Relaxed surfaces of Sr2SiS4 (Pnma)

Miller indices refer to the conventional cell with roughly a = 14.0 Å, b = 8.7 Å, c = 6.4 Å. A slab's termination, or an adsorbate's site, needn't be the most stable one. Unless it was free, the lattice is the bulk crystal's, which may come from another functional.

A (121) slab (48 S, 12 Si and 24 Sr atoms), relaxed in r2SCAN with the first 28 atoms held:
84
Lattice="15.4648 0 0 5.2759 14.5927 0 0 0 25.4586" pbc="T T F"
S 1.609 3.727 11.189
S 12.303 13.334 11.549
S 15.682 14.427 11.571
S 2.534 0.454 11.827
Sr 4.165 5.141 11.872
S 9.124 10.83 11.951
Sr 6.568 12.398 12.028
Si 12.266 6.952 12.073
S 12.904 8.997 12.145
S 5.312 9.664 12.216
Sr 5.276 0.888 12.729
Sr 13.008 0.888 12.729
Si 1.896 2.284 12.743
S 13.895 5.735 12.74
Sr 7.914 8.185 12.729
Sr 15.646 8.185 12.729
S 17.398 10.634 12.719
Si 13.932 14.085 12.716
S 10.516 6.705 13.243
S 2.923 7.372 13.314
Sr 9.26 3.971 13.431
Si 3.562 9.417 13.385
S 6.703 5.539 13.508
S 8.018 1.322 13.632
Sr 11.662 11.228 13.587
S 15.61 1.942 13.888
S 3.525 3.035 13.91
S 14.219 12.642 14.27
S 17.683 14.444 7.91
S 7.408 1.362 7.991
S 6.811 4.828 7.977
S 15.271 1.976 8.297
S 18.089 9.85 8.401
S 10.589 10.611 8.691
S 14.498 11.706 8.659
Sr 12.161 13.143 8.69
Sr 9.245 5.831 9.042
Sr 10.121 1.247 9.05
Si 6.991 3.114 9.145
Si 13.726 0.837 9.22
Si 17.682 8.019 9.184
Sr 5.435 9.326 9.209
S 7.26 11.636 9.213
Sr 2.502 1.767 9.292
S 3.79 6.74 9.298
Sr 13.198 9.291 9.252
S 15.765 7.468 9.697
S 8.115 8.353 9.775
Si 8.855 10.407 9.864
Sr 17.026 12.262 9.898
Sr 14.471 4.49 10.038
S 12.035 6.476 9.981
S 12.57 2.377 10.263
S 5.208 2.737 10.305
S 8.705 3.431 10.481
S 19.62 13.9 10.635
S 11.672 2.469 14.824
S 7.123 12.938 14.977
S 10.619 13.632 15.154
S 18.722 13.992 15.196
Sr 16.821 11.879 15.421
S 3.792 9.893 15.478
Sr 14.266 4.107 15.561
Si 6.972 5.962 15.594
S 7.713 8.016 15.684
S 15.527 8.901 15.762
Sr 8.05 0.01 16.167
Si 12.29 0.939 16.238
S 8.567 4.733 16.246
Sr 10.392 7.043 16.249
Sr 2.63 7.078 16.206
S 12.038 9.629 16.161
Si 13.611 8.35 16.275
Si 8.837 13.255 16.314
Sr 0.431 0.529 16.409
Sr 6.582 10.538 16.416
Sr 3.667 3.226 16.768
S 16.794 4.663 16.8
S 5.238 5.758 16.768
S 13.203 6.519 17.058
S 16.021 14.393 17.162
S 3.143 0.414 17.467
S 13.609 1.925 17.549
S 9.016 11.541 17.482

A (210) slab (64 S, 16 Si and 32 Sr atoms), relaxed in r2SCAN with the first 40 atoms held:
112
Lattice="12.7742 0 0 0 22.4479 0 0 0 26.3826" pbc="T T F"
Sr 0 8.909 11.319
Sr 6.387 8.909 11.319
Sr 3.194 20.133 11.319
Sr 9.581 20.133 11.319
Si 5.799 0.232 11.638
Si 12.186 0.232 11.638
Si 3.782 11.456 11.638
Si 10.169 11.456 11.638
S 1.531 0.201 11.677
S 7.918 0.201 11.677
S 1.663 11.425 11.677
S 8.05 11.425 11.677
S 4.987 2.191 11.921
S 11.374 2.191 11.921
S 4.594 13.415 11.921
S 10.981 13.415 11.921
S 1.793 7.043 12.858
S 8.18 7.043 12.858
S 1.401 18.267 12.858
S 7.788 18.267 12.858
Sr 6.244 4.753 12.983
Sr 12.631 4.753 12.983
Sr 3.336 15.977 12.983
Sr 9.723 15.977 12.983
S 4.555 10.196 13.191
S 10.942 10.196 13.191
S 5.026 21.42 13.191
S 11.413 21.42 13.191
Sr 3.194 1.07 14.064
Sr 9.581 1.07 14.064
Sr 0 12.294 14.064
Sr 6.387 12.294 14.064
S 1.361 3.167 14.938
S 7.748 3.167 14.938
S 1.832 14.391 14.938
S 8.22 14.391 14.938
Sr 3.051 8.61 15.146
Sr 9.438 8.61 15.146
Sr 0.143 19.834 15.146
Sr 6.53 19.834 15.146
S 10.231 3.865 7.641
S 12.123 15.089 7.641
Sr 7.871 5.193 8.158
Sr 1.709 16.417 8.158
Sr 12.392 5.361 8.824
Sr 9.963 16.585 8.824
S 1.66 7.467 9.338
S 7.92 18.69 9.338
S 8.39 7.607 9.433
S 1.19 18.831 9.433
Sr 9.632 1.872 9.691
Sr 12.723 13.096 9.691
S 4.617 10.838 9.78
S 10.922 10.775 9.787
S 11.433 21.999 9.787
S 4.963 22.062 9.78
Sr 3.05 1.835 9.935
Sr 6.531 13.059 9.935
S 1.709 4.338 10.66
S 7.872 15.562 10.66
S 8.24 4.352 10.834
S 1.341 15.576 10.834
S 4.656 6.296 10.863
Si 2.548 6.361 10.919
S 4.925 17.52 10.863
Si 7.032 17.585 10.919
Si 8.997 6.367 11.041
Si 0.584 17.591 11.041
S 11.111 6.404 11.157
S 11.244 17.628 11.157
S 5.005 6.373 15.338
S 4.575 17.597 15.338
S 10.968 5.974 15.562
S 11.387 17.198 15.562
S 8.32 11.115 15.831
S 1.261 22.339 15.831
S 1.737 11.075 16.02
S 7.843 22.299 16.02
Si 0.594 1.844 16.44
Si 6.983 1.778 16.441
Si 2.597 13.002 16.441
Si 8.987 13.068 16.44
S 4.859 1.707 16.464
S 11.258 1.97 16.46
S 4.722 12.931 16.464
S 11.097 13.194 16.46
Si 12.223 7.13 16.705
Si 10.132 18.354 16.705
Sr 3.296 4.302 17.025
S 1.399 6.783 17.026
Sr 6.285 15.526 17.025
S 8.182 18.007 17.026
Sr 8.167 4.975 17.243
Sr 1.413 16.199 17.243
Si 5.586 7.152 17.283
S 7.612 7.882 17.317
Si 3.994 18.376 17.283
S 1.969 19.105 17.317
S 11.338 8.813 17.469
S 11.017 20.037 17.469
S 4.359 8.804 17.763
S 5.222 20.028 17.763
Sr 6.457 10.791 17.939
Sr 3.123 22.015 17.939
Sr 9.742 0.23 18.111
Sr 12.613 11.454 18.111
S 1.524 2.18 18.305
S 8.057 13.404 18.305
S 7.732 2.306 18.356
S 1.848 13.53 18.356
S 5.534 5.492 18.576
S 4.047 16.716 18.576

A (100) slab (16 S, 4 Si and 8 Sr atoms), relaxed in r2SCAN with the first 11 atoms held:
28
Lattice="6.3871 0 0 0 8.7167 0 0 0 28.8781" pbc="T T F"
Sr 3.336 6.538 12.254
S 4.594 0.48 13.043
S 4.594 3.879 13.043
S 1.663 2.179 14.107
Si 3.782 2.179 14.058
S 1.832 6.538 14.771
Sr 0 0 15.414
Sr 0 4.358 15.414
S 4.555 2.179 16.058
S 4.724 6.538 16.721
Si 2.605 6.538 16.77
S 1.502 6.538 7.646
Sr 3.416 4.424 8.551
Sr 3.416 8.651 8.551
S 5.013 2.179 8.745
Si 0.761 6.538 9.633
S 5.011 6.538 9.708
S 1.485 4.82 10.691
S 1.485 8.255 10.691
Sr 6.365 2.179 11.341
S 1.79 4.844 17.784
S 1.79 8.231 17.784
Sr 3.033 2.179 18.617
Sr 6.253 6.538 19.273
S 5.027 0.468 20
S 5.027 3.891 20
Si 6.076 2.179 20.436
S 1.546 2.179 21.17

A (010) slab (64 S, 16 Si and 32 Sr atoms), relaxed in r2SCAN with the first 60 atoms held:
112
Lattice="12.7742 0 0 0 14.1417 0 0 0 32.8333" pbc="T T F"
Sr 0 0 12.058
Sr 6.387 0 12.058
Sr 3.194 7.071 12.058
Sr 9.581 7.071 12.058
S 4.594 2.371 12.538
S 10.981 2.371 12.538
S 4.987 9.442 12.538
S 11.374 9.442 12.538
S 1.663 1.307 14.238
S 8.05 1.307 14.238
Si 3.782 1.356 14.238
Si 10.169 1.356 14.238
Sr 0.143 3.91 14.238
Sr 6.53 3.91 14.238
S 5.026 6.427 14.238
S 11.413 6.427 14.238
S 1.531 8.378 14.238
Si 5.799 8.427 14.238
S 7.918 8.378 14.238
Si 12.186 8.427 14.238
Sr 3.051 10.981 14.238
Sr 9.438 10.981 14.238
S 4.555 13.498 14.238
S 10.942 13.498 14.238
S 4.594 2.371 15.937
S 10.981 2.371 15.937
S 4.987 9.442 15.937
S 11.374 9.442 15.937
Sr 0 0 16.417
Sr 6.387 0 16.417
Sr 3.194 7.071 16.417
Sr 9.581 7.071 16.417
S 1.401 4.699 16.896
S 7.788 4.699 16.896
S 1.793 11.77 16.896
S 8.18 11.77 16.896
S 1.832 0.643 18.596
S 8.22 0.643 18.596
Sr 3.336 3.161 18.596
Sr 9.723 3.161 18.596
Si 0.588 5.715 18.596
Si 6.975 5.715 18.596
S 4.856 5.764 18.596
S 11.243 5.764 18.596
S 1.361 7.714 18.596
S 7.748 7.714 18.596
Sr 6.244 10.231 18.596
Sr 12.631 10.231 18.596
Si 2.605 12.785 18.596
S 4.724 12.835 18.596
Si 8.992 12.785 18.596
S 11.111 12.835 18.596
S 1.401 4.699 20.295
S 7.788 4.699 20.295
S 1.793 11.77 20.295
S 8.18 11.77 20.295
Sr 0 0 20.775
Sr 6.387 0 20.775
Sr 3.194 7.071 20.775
Sr 9.581 7.071 20.775
Sr 9.579 6.553 7.85
Sr 6.388 13.623 7.85
S 7.777 4.429 8.216
S 8.191 11.5 8.216
S 0.956 4.299 8.325
S 2.238 11.37 8.325
S 1.851 0.507 9.685
S 8.243 0.487 9.697
S 1.342 7.578 9.685
S 7.725 7.558 9.697
Si 6.928 5.515 9.893
Si 0.554 5.632 9.858
S 4.858 5.561 9.889
Si 9.04 12.585 9.893
S 11.11 12.632 9.889
Si 2.64 12.703 9.858
S 11.145 5.726 9.996
S 4.823 12.797 9.996
Sr 9.714 3.074 10.058
Sr 3.006 3.161 10.072
Sr 6.253 10.145 10.058
Sr 0.188 10.232 10.072
S 7.841 4.666 11.642
S 8.126 11.737 11.642
S 1.321 4.812 11.721
S 1.873 11.882 11.721
S 4.564 2.333 21.137
S 10.921 2.31 21.15
S 5.046 9.381 21.15
S 11.403 9.403 21.137
Sr 12.634 4.049 22.681
Sr 3.334 11.12 22.681
S 1.528 1.498 22.815
Sr 6.381 3.827 22.83
S 1.665 8.569 22.815
Sr 9.586 10.898 22.83
Si 10.084 1.435 22.931
Si 5.883 8.506 22.931
S 8.011 1.35 22.976
Si 3.699 1.571 22.973
S 7.957 8.421 22.976
Si 12.269 8.642 22.973
S 5.047 6.498 23.065
S 10.921 13.569 23.065
S 11.516 6.674 23.206
S 4.451 13.745 23.206
S 4.135 2.931 24.5
S 11.833 10.002 24.5
S 10.917 2.519 24.591
S 5.05 9.59 24.591
Sr 12.759 0.427 24.911
Sr 3.209 7.498 24.911
